Relaxed point defects in Sr3S4Ag2 (P63mc)

Each is one defect in a periodic cell, named by the atoms that it adds and removes. Nearby atoms may have rearranged, and its site needn't be the most stable one. Unless it was free, the lattice is the bulk crystal's, which may come from another functional.

One interstitial S atom (Ag28S57Sr42, charge -1, atomic moments summing to 0.8 μB), relaxed in r2SCAN+rVV10:
127
Lattice="-8.4653 -7.3312 0 -10.5816 3.6656 0 2.1163 3.6656 -28.2648" pbc="T T T"
Sr -8.468 -2.447 -26.59
Sr -14.816 1.218 -26.577
Sr -10.584 1.221 -26.578
Sr -6.352 1.221 -26.586
Sr -2.121 1.22 -26.58
Sr -8.466 4.884 -26.585
Sr -4.237 4.884 -26.586
S -14.823 -1.223 -24.786
S -10.59 -1.22 -24.796
S -6.348 -1.227 -24.794
S -12.704 2.439 -24.782
S -8.473 2.436 -24.788
S -4.234 2.44 -24.789
S -0.011 2.434 -24.797
Sr -8.476 -2.451 -22.977
Sr -6.345 1.206 -22.963
Sr -8.492 4.873 -22.962
Sr -4.241 4.896 -22.963
Sr -14.813 1.224 -22.926
Sr -10.604 1.221 -22.931
Sr -2.122 1.201 -22.932
S -6.381 -3.681 -21.281
S -8.471 -0.013 -21.276
S -6.366 3.653 -21.271
S -2.123 3.662 -21.274
S -12.709 -0.005 -21.222
S -4.234 0.002 -21.22
S -10.595 3.65 -21.211
Sr -14.855 -1.255 -19.518
Sr -10.585 -1.271 -19.505
Sr -6.39 -1.222 -19.512
Sr -8.455 2.417 -19.495
Sr -4.258 2.474 -19.504
Sr 0.004 2.45 -19.489
Sr -12.708 2.439 -19.302
S -4.4 -2.544 -17.97
S -10.448 1.093 -17.911
S -2.151 1.405 -17.894
S -8.466 -2.455 -17.796
S -12.737 -2.409 -17.792
S -6.316 1.22 -17.792
S -8.489 4.842 -17.796
Ag -6.362 -3.696 -16.808
Ag -10.592 -3.62 -16.798
Ag -12.732 -0.022 -16.837
Ag -8.427 -0.017 -16.803
Ag -4.267 0.024 -16.808
Ag -10.529 3.69 -16.814
Ag -6.362 3.663 -16.792
S -12.717 2.439 -15.923
Ag -12.686 -2.492 -15.113
Ag -4.306 -2.466 -15.092
Ag -8.459 -2.429 -15.112
Ag -10.556 1.2 -15.097
Ag -6.399 1.249 -15.105
Ag -2.096 1.248 -15.068
Ag -8.449 4.929 -15.101
S -10.536 -3.699 -14.116
S -6.326 -3.609 -14.109
S -8.5 0.009 -14.113
S -6.348 3.686 -14.107
S -12.652 -0.197 -14.008
S -4.378 0.16 -13.986
S -10.408 3.771 -13.951
Sr -12.691 2.452 -12.619
Sr -8.419 -4.854 -12.391
Sr -10.547 -1.252 -12.397
Sr -14.82 -1.22 -12.414
Sr -6.357 -1.182 -12.41
Sr -8.423 2.448 -12.394
Sr -4.224 2.513 -12.393
S -12.688 -2.427 -10.55
S -8.445 -2.431 -10.56
S -4.226 -2.428 -10.621
S -10.571 1.22 -10.611
S -6.339 1.239 -10.55
S -2.101 1.239 -10.609
S -16.904 -2.43 -10.547
Sr -2.107 -1.215 -8.872
Sr -8.464 -4.891 -8.792
Sr -14.803 -1.204 -8.794
Sr -10.575 -1.203 -8.791
Sr -6.327 -1.217 -8.795
Sr -8.466 2.447 -8.793
Sr -4.217 2.445 -8.791
S -14.807 -3.66 -7.041
S -10.573 -3.657 -7.04
S -6.344 -3.66 -7.041
S -12.69 0.016 -7.049
S -8.456 0.002 -7.04
S -4.217 -0.001 -7.049
S -10.584 3.664 -7.049
Sr -16.926 -2.443 -5.323
Sr -12.695 -2.437 -5.323
Sr -8.459 -2.44 -5.318
Sr -4.224 -2.439 -5.324
Sr -10.578 1.227 -5.324
Sr -6.34 1.225 -5.323
Sr -2.112 1.222 -5.325
S -12.693 -4.884 -3.64
S -8.462 -4.889 -3.64
S -14.812 -1.218 -3.64
S -10.579 -1.22 -3.64
S -6.343 -1.219 -3.639
S -2.112 -1.221 -3.638
S -8.46 2.444 -3.64
Ag -14.811 -3.659 -2.67
Ag -10.576 -3.665 -2.673
Ag -6.35 -3.662 -2.67
Ag -12.696 0.003 -2.668
Ag -8.465 0.001 -2.671
Ag -4.227 0.005 -2.67
Ag -10.579 3.667 -2.67
Ag -12.699 -4.885 -0.969
Ag -8.464 -4.887 -0.97
Ag -14.813 -1.221 -0.968
Ag -10.584 -1.227 -0.971
Ag -6.349 -1.227 -0.972
Ag -2.114 -1.224 -0.968
Ag -8.463 2.441 -0.969
S -14.815 -3.664 0
S -10.584 -3.666 -0.001
S -6.35 -3.668 0.001
S -12.7 0 0.001
S -8.467 -0.002 -0.003
S -4.235 -0.001 -0.002
S 0.001 0 -0.001

One interstitial Ag atom (Ag29S56Sr42, charge +1), relaxed in r2SCAN+rVV10:
127
Lattice="-8.4653 -7.3312 0 -10.5816 3.6656 0 2.1163 3.6656 -28.2648" pbc="T T T"
S -6.353 -3.665 -28.173
Sr -14.708 1.282 -26.651
Sr -8.47 4.757 -26.65
Sr -8.579 -2.38 -26.649
Sr -10.584 1.221 -26.584
Sr -6.332 1.243 -26.604
Sr -2.15 1.23 -26.604
Sr -4.226 4.854 -26.604
Ag -6.353 -3.666 -24.78
S -14.789 -1.241 -24.757
S -10.62 -1.219 -24.753
S -6.347 -1.19 -24.757
S -8.454 2.412 -24.75
S -0.03 2.427 -24.757
S -4.239 2.441 -24.745
S -12.683 2.472 -24.749
Sr -8.562 -2.383 -22.855
Sr -10.582 1.219 -22.918
Sr -6.337 1.229 -22.905
Sr -2.136 1.234 -22.906
Sr -14.722 1.273 -22.856
Sr -8.472 4.778 -22.857
Sr -4.23 4.868 -22.906
S -6.35 -3.666 -21.247
S -12.681 -0.01 -21.178
S -8.468 0.028 -21.178
S -4.226 0.018 -21.166
S -10.608 3.653 -21.179
S -6.341 3.653 -21.17
S -2.139 3.661 -21.167
Sr -14.82 -1.215 -19.427
Sr -10.585 -1.213 -19.398
Sr -6.36 -1.228 -19.43
Sr -12.691 2.44 -19.393
Sr -8.476 2.436 -19.395
Sr -4.236 2.445 -19.389
Sr 0.004 2.447 -19.431
S -12.707 -2.437 -17.762
S -8.465 -2.446 -17.769
S -4.241 -2.442 -17.768
S -6.352 1.213 -17.76
S -2.109 1.227 -17.761
S -8.466 4.894 -17.771
S -10.584 1.224 -17.748
Ag -10.583 -3.662 -16.773
Ag -6.354 -3.667 -16.776
Ag -12.706 0 -16.769
Ag -8.465 -0.008 -16.768
Ag -4.229 0 -16.772
Ag -10.576 3.672 -16.769
Ag -6.356 3.664 -16.775
Ag -12.702 -2.441 -15.075
Ag -8.466 -2.444 -15.076
Ag -4.238 -2.442 -15.077
Ag -10.583 1.224 -15.068
Ag -6.349 1.223 -15.073
Ag -2.118 1.223 -15.072
Ag -8.462 4.89 -15.076
S -10.584 -3.664 -14.123
S -6.35 -3.666 -14.123
S -12.7 0.001 -14.119
S -8.465 -0.002 -14.119
S -4.233 0 -14.12
S -10.58 3.669 -14.118
S -6.349 3.666 -14.122
Sr -8.467 -4.88 -12.431
Sr -14.814 -1.22 -12.428
Sr -10.582 -1.222 -12.428
Sr -6.349 -1.221 -12.427
Sr -12.7 2.444 -12.431
Sr -8.462 2.444 -12.43
Sr -4.233 2.447 -12.427
S -16.936 -2.442 -10.624
S -12.699 -2.44 -10.627
S -8.464 -2.44 -10.626
S -4.233 -2.443 -10.627
S -10.582 1.227 -10.622
S -6.349 1.221 -10.626
S -2.111 1.221 -10.625
Sr -8.467 -4.877 -8.813
Sr -14.811 -1.221 -8.812
Sr -10.583 -1.229 -8.812
Sr -6.349 -1.222 -8.814
Sr -2.126 -1.223 -8.814
Sr -8.457 2.441 -8.814
Sr -4.236 2.449 -8.812
S -14.822 -3.664 -7.06
S -10.578 -3.671 -7.059
S -6.349 -3.668 -7.06
S -12.694 0.008 -7.061
S -8.469 0.002 -7.06
S -4.232 0.001 -7.059
S -10.582 3.665 -7.062
Sr -16.928 -2.441 -5.333
Sr -12.697 -2.444 -5.345
Sr -8.465 -2.446 -5.338
Sr -4.232 -2.442 -5.337
Sr -10.581 1.221 -5.331
Sr -6.35 1.225 -5.337
Sr -2.12 1.225 -5.334
S -12.7 -4.885 -3.643
S -8.466 -4.895 -3.627
S -14.812 -1.221 -3.643
S -10.582 -1.224 -3.644
S -6.35 -1.221 -3.647
S -2.112 -1.218 -3.627
S -8.473 2.448 -3.626
Ag -14.823 -3.665 -2.703
Ag -10.578 -3.67 -2.703
Ag -6.354 -3.667 -2.708
Ag -12.696 0.007 -2.702
Ag -8.469 0.007 -2.708
Ag -4.229 0.001 -2.709
Ag -10.586 3.667 -2.658
Ag -12.695 -4.884 -1.013
Ag -8.472 -4.912 -0.977
Ag -14.814 -1.232 -1.012
Ag -10.594 -1.223 -1.015
Ag -6.353 -1.224 -1.016
Ag -2.095 -1.216 -0.976
Ag -8.488 2.457 -0.975
S -14.799 -3.682 -0.002
S -6.351 -3.652 -0.015
S -10.58 -3.642 -0.001
S -12.724 -0.007 -0.002
S -8.457 -0.006 -0.015
S -4.247 -0.007 -0.016

One interstitial Sr atom (Ag28S56Sr43, charge +2), relaxed in r2SCAN+rVV10:
127
Lattice="-8.4653 -7.3312 0 -10.5816 3.6656 0 2.1163 3.6656 -28.2648" pbc="T T T"
Sr -8.469 -2.446 -26.634
Sr -14.817 1.222 -26.638
Sr -10.588 1.221 -26.639
Sr -6.353 1.222 -26.637
Sr -2.12 1.221 -26.639
Sr -8.469 4.887 -26.639
Sr -4.237 4.886 -26.639
S -14.821 -1.22 -24.794
S -10.588 -1.222 -24.791
S -6.36 -1.214 -24.79
S -12.704 2.449 -24.79
S -8.471 2.447 -24.796
S -4.239 2.447 -24.794
S -0.005 2.448 -24.789
Sr -14.832 1.229 -23.051
Sr -8.473 -2.435 -23.023
Sr -10.582 1.227 -23.049
Sr -6.361 1.233 -23.036
Sr -2.123 1.235 -23.045
Sr -8.467 4.892 -23.038
Sr -4.244 4.889 -23.04
S -12.711 0.01 -21.254
S -6.359 -3.66 -21.231
S -8.479 0.007 -21.229
S -4.24 0.017 -21.248
S -10.583 3.666 -21.246
S -6.355 3.673 -21.247
S -2.126 3.682 -21.23
Sr -12.709 2.453 -19.66
Sr -14.828 -1.215 -19.593
Sr -10.618 -1.185 -19.555
Sr -6.339 -1.208 -19.578
Sr -8.455 2.435 -19.578
Sr -0.021 2.426 -19.578
Sr -4.236 2.473 -19.581
S -8.508 -2.434 -17.866
S -12.748 -2.365 -17.811
S -4.256 -2.392 -17.768
S -10.632 1.244 -17.76
S -6.277 1.234 -17.809
S -2.092 1.202 -17.771
S -8.448 4.837 -17.829
Ag -6.566 -3.798 -16.978
Ag -8.254 -0.057 -16.987
Ag -10.678 -3.501 -16.911
Ag -6.263 3.619 -16.823
Ag -14.061 -0.613 -16.284
Ag -9.515 3.035 -16.332
Ag -4.06 1.567 -16.227
Sr -12.768 2.465 -15.962
Ag -5.48 -1.619 -15.611
Ag -0.724 1.826 -15.641
Ag -10.571 0.109 -15.467
Ag -8.468 -2.436 -15.164
Ag -16.528 -2.177 -15.138
Ag -6.575 1.232 -15.057
Ag -12.637 -2.649 -15.003
S -12.725 0.017 -14.173
S -4.212 0.013 -14.157
S -10.521 -3.718 -14.138
S -6.349 -3.613 -14.106
S -8.482 -0.057 -14.067
S -10.626 3.599 -14.137
S -6.344 3.634 -14.074
Sr -8.445 -4.904 -12.351
Sr -14.798 -1.212 -12.356
Sr -8.491 2.428 -12.371
Sr -4.204 2.416 -12.364
Sr -10.582 -1.265 -12.344
Sr -6.35 -1.226 -12.322
Sr -12.703 2.422 -12.263
S -16.923 -2.456 -10.632
S -12.693 -2.46 -10.629
S -8.459 -2.463 -10.607
S -4.234 -2.456 -10.597
S -10.583 1.201 -10.611
S -6.342 1.213 -10.628
S -2.108 1.206 -10.608
Sr -8.456 -4.897 -8.739
Sr -14.811 -1.243 -8.741
Sr -10.576 -1.239 -8.74
Sr -6.354 -1.231 -8.728
Sr -2.109 -1.235 -8.705
Sr -8.458 2.433 -8.748
Sr -4.232 2.433 -8.743
S -14.81 -3.68 -7.056
S -10.578 -3.681 -7.057
S -6.341 -3.679 -7.056
S -12.693 -0.021 -7.051
S -8.466 -0.008 -7.056
S -4.234 -0.01 -7.052
S -10.571 3.657 -7.053
Sr -16.922 -2.454 -5.285
Sr -12.694 -2.458 -5.285
Sr -8.462 -2.454 -5.289
Sr -4.23 -2.456 -5.282
Sr -10.576 1.211 -5.283
Sr -6.349 1.212 -5.284
Sr -2.113 1.212 -5.285
S -12.695 -4.9 -3.639
S -8.461 -4.898 -3.641
S -14.81 -1.233 -3.638
S -10.578 -1.235 -3.64
S -6.347 -1.232 -3.64
S -2.114 -1.233 -3.64
S -8.463 2.434 -3.638
Ag -14.81 -3.675 -2.675
Ag -10.577 -3.676 -2.677
Ag -6.351 -3.673 -2.676
Ag -12.693 -0.009 -2.674
Ag -8.466 -0.01 -2.675
Ag -4.229 -0.009 -2.675
Ag -10.582 3.659 -2.677
Ag -12.697 -4.89 -0.981
Ag -8.467 -4.892 -0.981
Ag -14.817 -1.225 -0.982
Ag -10.58 -1.231 -0.981
Ag -6.35 -1.225 -0.985
Ag -2.114 -1.226 -0.981
Ag -8.467 2.436 -0.982
S -14.817 -3.666 -0.018
S -10.584 -3.669 -0.016
S -6.352 -3.665 -0.018
S -12.7 -0.001 -0.018
S -8.468 -0.002 -0.017
S -4.234 -0.001 -0.017
S -0.002 0 -0.017

One interstitial Sr atom (Ag28S56Sr43, charge +1, atomic moments summing to 0.6 μB), relaxed in r2SCAN+rVV10:
127
Lattice="-8.4653 -7.3312 0 -10.5816 3.6656 0 2.1163 3.6656 -28.2648" pbc="T T T"
Sr -8.467 -2.447 -26.628
Sr -14.816 1.221 -26.633
Sr -10.586 1.22 -26.632
Sr -6.351 1.22 -26.63
Sr -2.118 1.22 -26.632
Sr -8.468 4.885 -26.63
Sr -4.236 4.886 -26.632
S -14.819 -1.22 -24.811
S -10.584 -1.227 -24.81
S -6.356 -1.219 -24.807
S -12.703 2.444 -24.815
S -8.466 2.444 -24.811
S -4.236 2.448 -24.812
S 0.001 2.447 -24.806
Sr -8.468 -2.442 -23.012
Sr -14.823 1.228 -23.035
Sr -10.584 1.221 -23.042
Sr -6.352 1.232 -23.025
Sr -2.119 1.23 -23.04
Sr -8.459 4.888 -23.021
Sr -4.242 4.887 -23.025
S -6.35 -3.662 -21.262
S -12.712 0.005 -21.283
S -8.47 0.002 -21.271
S -4.232 0.023 -21.276
S -10.581 3.658 -21.283
S -6.345 3.668 -21.261
S -2.129 3.673 -21.263
Sr -12.704 2.449 -19.657
Sr -14.827 -1.21 -19.56
Sr -10.617 -1.182 -19.555
Sr -6.317 -1.203 -19.568
Sr -8.459 2.411 -19.569
Sr -0.025 2.415 -19.575
Sr -4.22 2.471 -19.534
S -8.482 -2.433 -17.959
S -8.49 4.82 -17.889
S -12.728 -2.363 -17.813
S -4.234 -2.398 -17.774
S -10.636 1.234 -17.779
S -6.285 1.243 -17.827
S -2.107 1.183 -17.769
Ag -6.565 -3.823 -16.898
Ag -10.584 -3.421 -16.85
Ag -8.167 -0.141 -16.868
Ag -6.341 3.671 -16.844
Ag -9.374 2.837 -16.268
Ag -14.282 -0.637 -16.156
Ag -3.917 1.771 -16.05
Sr -12.755 2.461 -15.966
Ag -5.601 -1.443 -15.754
Ag -0.438 1.852 -15.849
Ag -10.663 -0.142 -15.618
Ag -12.67 -2.66 -15.072
Ag -8.438 -2.491 -15.087
Ag -6.532 1.308 -15.075
Ag -8.191 5.078 -15.054
S -12.724 0.022 -14.167
S -4.21 0.002 -14.155
S -10.637 3.615 -14.157
S -10.552 -3.72 -14.105
S -8.517 -0.027 -14.092
S -6.288 -3.597 -14.043
S -6.351 3.647 -13.993
Sr -8.444 -4.902 -12.388
Sr -10.6 -1.257 -12.37
Sr -14.788 -1.2 -12.355
Sr -6.357 -1.201 -12.356
Sr -8.519 2.43 -12.387
Sr -4.206 2.411 -12.364
Sr -12.71 2.43 -12.285
S -16.93 -2.454 -10.603
S -12.697 -2.459 -10.59
S -8.467 -2.453 -10.596
S -4.236 -2.443 -10.569
S -10.595 1.204 -10.587
S -6.356 1.22 -10.599
S -2.108 1.207 -10.583
Sr -8.463 -4.893 -8.758
Sr -10.581 -1.238 -8.752
Sr -8.466 2.436 -8.756
Sr -14.817 -1.237 -8.744
Sr -6.361 -1.228 -8.745
Sr -2.117 -1.232 -8.716
Sr -4.238 2.433 -8.746
S -14.817 -3.677 -7.042
S -10.582 -3.678 -7.043
S -6.35 -3.675 -7.044
S -12.698 -0.016 -7.035
S -8.471 -0.007 -7.042
S -4.24 -0.008 -7.036
S -10.578 3.66 -7.038
Sr -16.929 -2.451 -5.296
Sr -12.7 -2.456 -5.296
Sr -8.466 -2.451 -5.3
Sr -4.236 -2.454 -5.294
Sr -10.58 1.213 -5.293
Sr -6.354 1.215 -5.295
Sr -2.119 1.216 -5.295
S -12.7 -4.897 -3.64
S -8.466 -4.895 -3.642
S -14.815 -1.231 -3.638
S -10.583 -1.232 -3.641
S -6.352 -1.23 -3.641
S -2.118 -1.23 -3.642
S -8.468 2.436 -3.638
Ag -14.815 -3.672 -2.676
Ag -10.582 -3.673 -2.678
Ag -6.354 -3.671 -2.677
Ag -12.698 -0.005 -2.677
Ag -8.469 -0.008 -2.675
Ag -4.234 -0.006 -2.678
Ag -10.586 3.663 -2.679
Ag -12.697 -4.89 -0.98
Ag -8.467 -4.89 -0.98
Ag -14.817 -1.224 -0.98
Ag -10.581 -1.228 -0.98
Ag -6.35 -1.225 -0.982
Ag -2.114 -1.224 -0.981
Ag -8.468 2.437 -0.981
S -14.816 -3.667 -0.019
S -10.583 -3.668 -0.018
S -6.351 -3.666 -0.02
S -12.699 -0.001 -0.02
S -8.467 -0.002 -0.018
S -4.233 -0.002 -0.019
S -0.001 0 -0.019

S in place of one Ag atom (Ag27S57Sr42, charge +1), loosely relaxed in r2SCAN+rVV10:
126
Lattice="-8.4653 -7.3312 0 -10.5816 3.6656 0 2.1163 3.6656 -28.2648" pbc="T T T"
Sr -8.461 -2.444 -26.602
Sr -14.811 1.221 -26.6
Sr -10.578 1.223 -26.603
Sr -6.349 1.223 -26.6
Sr -2.11 1.224 -26.604
Sr -8.46 4.888 -26.601
Sr -4.229 4.89 -26.601
S -14.817 -1.216 -24.77
S -10.581 -1.225 -24.77
S -6.35 -1.218 -24.767
S -12.699 2.437 -24.77
S -8.461 2.442 -24.763
S -4.241 2.44 -24.772
S 0.001 2.444 -24.77
Sr -8.465 -2.444 -22.979
Sr -14.826 1.225 -22.974
Sr -10.58 1.205 -22.985
Sr -6.349 1.22 -22.961
Sr -2.129 1.212 -22.996
Sr -8.461 4.897 -22.981
Sr -4.253 4.886 -22.985
S -6.369 -3.664 -21.186
S -12.703 -0.003 -21.215
S -8.465 -0.029 -21.171
S -4.229 -0.001 -21.21
S -10.572 3.646 -21.228
S -6.377 3.685 -21.179
S -2.144 3.665 -21.223
Sr -0.075 2.403 -19.601
Sr -14.822 -1.159 -19.463
Sr -10.637 -1.245 -19.513
Sr -6.29 -1.229 -19.461
Sr -12.694 2.437 -19.482
Sr -8.484 2.403 -19.516
Sr -4.259 2.438 -19.489
S -12.746 -2.432 -17.794
S -4.195 -2.408 -17.788
S -10.534 1.148 -17.789
S -2.108 1.233 -17.816
S -6.383 1.251 -17.767
S -8.442 -2.515 -17.738
S -8.533 4.934 -17.742
Ag -10.779 -3.738 -16.777
Ag -12.732 0.028 -16.8
Ag -8.462 -0.01 -16.77
Ag -4.214 -0.012 -16.811
Ag -10.759 3.515 -16.794
Ag -6.333 3.643 -16.763
S -7.247 -4.194 -16.735
Ag -4.312 -2.467 -15.182
Ag -12.666 -2.379 -15.064
Ag -8.307 -2.391 -15.05
Ag -10.586 1.211 -15.051
Ag -6.292 1.211 -15.076
Ag -2.098 1.227 -15.072
Ag -8.319 5 -15.062
S -10.51 -3.624 -14.17
S -10.497 3.702 -14.183
S -12.686 0.03 -14.127
S -8.428 -0.002 -14.136
S -4.197 0.014 -14.135
S -6.33 3.691 -14.14
S -6.292 -3.636 -14.038
Sr -8.446 -4.881 -12.406
Sr -14.748 -1.202 -12.379
Sr -10.56 -1.205 -12.417
Sr -6.295 -1.172 -12.382
Sr -12.654 2.471 -12.445
Sr -8.441 2.457 -12.416
Sr -4.184 2.469 -12.436
S -16.902 -2.434 -10.636
S -12.664 -2.436 -10.629
S -8.438 -2.425 -10.638
S -4.195 -2.422 -10.629
S -10.555 1.238 -10.64
S -2.092 1.236 -10.643
S -6.318 1.253 -10.635
Sr -8.446 -4.873 -8.795
Sr -14.796 -1.211 -8.783
Sr -10.559 -1.211 -8.793
Sr -6.332 -1.211 -8.787
Sr -2.094 -1.209 -8.798
Sr -8.447 2.456 -8.792
Sr -4.209 2.453 -8.793
S -14.797 -3.658 -7.068
S -10.564 -3.655 -7.068
S -6.332 -3.656 -7.064
S -12.679 0.011 -7.069
S -8.448 0.011 -7.067
S -4.216 0.007 -7.069
S -10.564 3.675 -7.07
Sr -16.917 -2.439 -5.317
Sr -12.683 -2.436 -5.319
Sr -8.454 -2.436 -5.317
Sr -4.215 -2.435 -5.317
Sr -10.568 1.231 -5.317
Sr -6.334 1.232 -5.316
Sr -2.102 1.23 -5.321
S -12.685 -4.881 -3.644
S -8.453 -4.882 -3.644
S -14.803 -1.215 -3.644
S -10.57 -1.216 -3.644
S -6.336 -1.216 -3.645
S -2.105 -1.216 -3.644
S -8.453 2.449 -3.643
Ag -14.803 -3.657 -2.675
Ag -10.57 -3.66 -2.677
Ag -6.341 -3.659 -2.674
Ag -12.688 0.005 -2.674
Ag -8.456 0.005 -2.674
Ag -4.221 0.008 -2.675
Ag -10.572 3.672 -2.676
Ag -12.691 -4.882 -0.977
Ag -8.459 -4.885 -0.978
Ag -14.809 -1.218 -0.976
Ag -10.573 -1.223 -0.979
Ag -6.342 -1.222 -0.979
Ag -2.107 -1.219 -0.978
Ag -8.459 2.443 -0.978
S -19.04 -3.663 -0.002
S -14.81 -3.661 -0.002
S -10.576 -3.663 -0.001
S -6.344 -3.662 0.001
S -12.691 0.003 -0.002
S -8.459 0.002 0
S -4.227 0.004 -0.003

S in place of one Sr atom (Ag28S57Sr41, charge +2), relaxed in r2SCAN+rVV10:
126
Lattice="-8.4653 -7.3312 0 -10.5816 3.6656 0 2.1163 3.6656 -28.2648" pbc="T T T"
Sr -8.437 -2.459 -26.583
Sr -14.788 1.207 -26.582
Sr -10.553 1.208 -26.581
Sr -6.323 1.205 -26.582
Sr -2.089 1.207 -26.584
Sr -8.438 4.873 -26.584
Sr -4.204 4.873 -26.584
S -14.796 -1.23 -24.778
S -10.564 -1.231 -24.778
S -6.332 -1.229 -24.777
S -12.68 2.436 -24.777
S -8.449 2.437 -24.777
S -4.216 2.437 -24.779
S 0.017 2.435 -24.779
Sr -8.455 -2.443 -22.956
Sr -14.807 1.22 -22.955
Sr -10.575 1.22 -22.953
Sr -6.343 1.222 -22.956
Sr -2.108 1.223 -22.957
Sr -8.458 4.889 -22.957
Sr -4.224 4.89 -22.955
S -6.344 -3.663 -21.207
S -12.694 0.005 -21.198
S -8.467 0.005 -21.205
S -4.231 0.009 -21.21
S -10.584 3.673 -21.206
S -6.347 3.675 -21.213
S -2.111 3.669 -21.209
Sr -14.816 -1.213 -19.479
Sr -10.585 -1.228 -19.485
Sr -6.353 -1.215 -19.495
Sr -12.716 2.462 -19.5
Sr -8.465 2.464 -19.504
Sr -4.241 2.465 -19.494
Sr 0.003 2.462 -19.487
S -12.71 -2.448 -17.752
S -8.454 -2.431 -17.75
S -10.604 1.242 -17.771
S -6.358 1.235 -17.775
S -2.145 1.248 -17.757
S -8.466 4.899 -17.765
S -4.255 -2.415 -17.745
Ag -12.759 0.01 -16.895
Ag -8.477 0.06 -16.934
Ag -10.586 3.742 -16.894
Ag -10.54 -3.602 -16.813
Ag -6.331 -3.63 -16.817
Ag -4.251 0.04 -16.848
Ag -6.371 3.635 -16.797
Ag -10.802 1.304 -15.157
Ag -12.785 -2.435 -15.099
Ag -2.247 1.259 -15.119
Ag -8.528 4.926 -15.083
Ag -8.42 -2.354 -14.975
Ag -4.394 -2.368 -14.962
Ag -6.477 1.082 -15.004
S -8.718 0.097 -14.365
S -6.408 -3.64 -14.161
S -12.815 0.041 -14.19
S -4.307 0.05 -14.174
S -10.713 3.722 -14.181
S -10.603 -3.615 -14.138
S -6.413 3.659 -14.122
Sr -8.473 -4.87 -12.504
Sr -10.695 -1.136 -12.522
Sr -8.609 2.459 -12.541
Sr -4.243 2.453 -12.515
Sr -14.891 -1.168 -12.418
Sr -12.847 2.464 -12.415
S -6.962 -0.845 -11.714
S -8.357 -2.098 -10.735
S -6.578 0.986 -10.721
S -10.58 1.227 -10.653
S -16.949 -2.469 -10.633
S -12.672 -2.524 -10.64
S -2.091 1.289 -10.631
S -4.044 -2.573 -10.477
Sr -14.753 -1.292 -8.779
Sr -6.134 -1.345 -8.786
Sr -10.619 -1.16 -8.776
Sr -12.639 2.424 -8.776
Sr -8.52 2.424 -8.77
Sr -4.115 2.438 -8.752
Sr -8.399 -4.97 -8.747
S -14.773 -3.742 -7.105
S -10.507 -3.658 -7.112
S -6.298 -3.72 -7.064
S -8.401 -0.045 -7.117
S -4.163 -0.007 -7.06
S -12.654 -0.023 -7.024
S -10.54 3.648 -7.04
Sr -16.87 -2.481 -5.286
Sr -12.651 -2.48 -5.299
Sr -8.41 -2.464 -5.315
Sr -4.177 -2.471 -5.283
Sr -10.522 1.184 -5.284
Sr -6.306 1.182 -5.315
Sr -2.062 1.209 -5.282
S -12.654 -4.92 -3.64
S -8.408 -4.909 -3.638
S -14.758 -1.254 -3.635
S -10.53 -1.261 -3.64
S -6.301 -1.251 -3.638
S -2.062 -1.247 -3.636
S -8.409 2.408 -3.633
Ag -14.764 -3.703 -2.668
Ag -10.538 -3.7 -2.672
Ag -6.3 -3.697 -2.667
Ag -12.648 -0.034 -2.666
Ag -8.42 -0.04 -2.667
Ag -4.19 -0.034 -2.671
Ag -10.532 3.637 -2.67
Ag -8.425 -4.897 -0.951
Ag -10.542 -1.24 -0.951
Ag -2.076 -1.238 -0.954
Ag -12.656 -4.902 -0.946
Ag -14.771 -1.241 -0.945
Ag -6.31 -1.239 -0.945
Ag -8.422 2.428 -0.946
S -14.78 -3.683 -0.012
S -10.55 -3.683 -0.014
S -6.314 -3.683 -0.014
S -12.665 -0.016 -0.014
S -8.434 -0.017 -0.013
S -4.2 -0.017 -0.016
S -10.55 3.65 -0.016
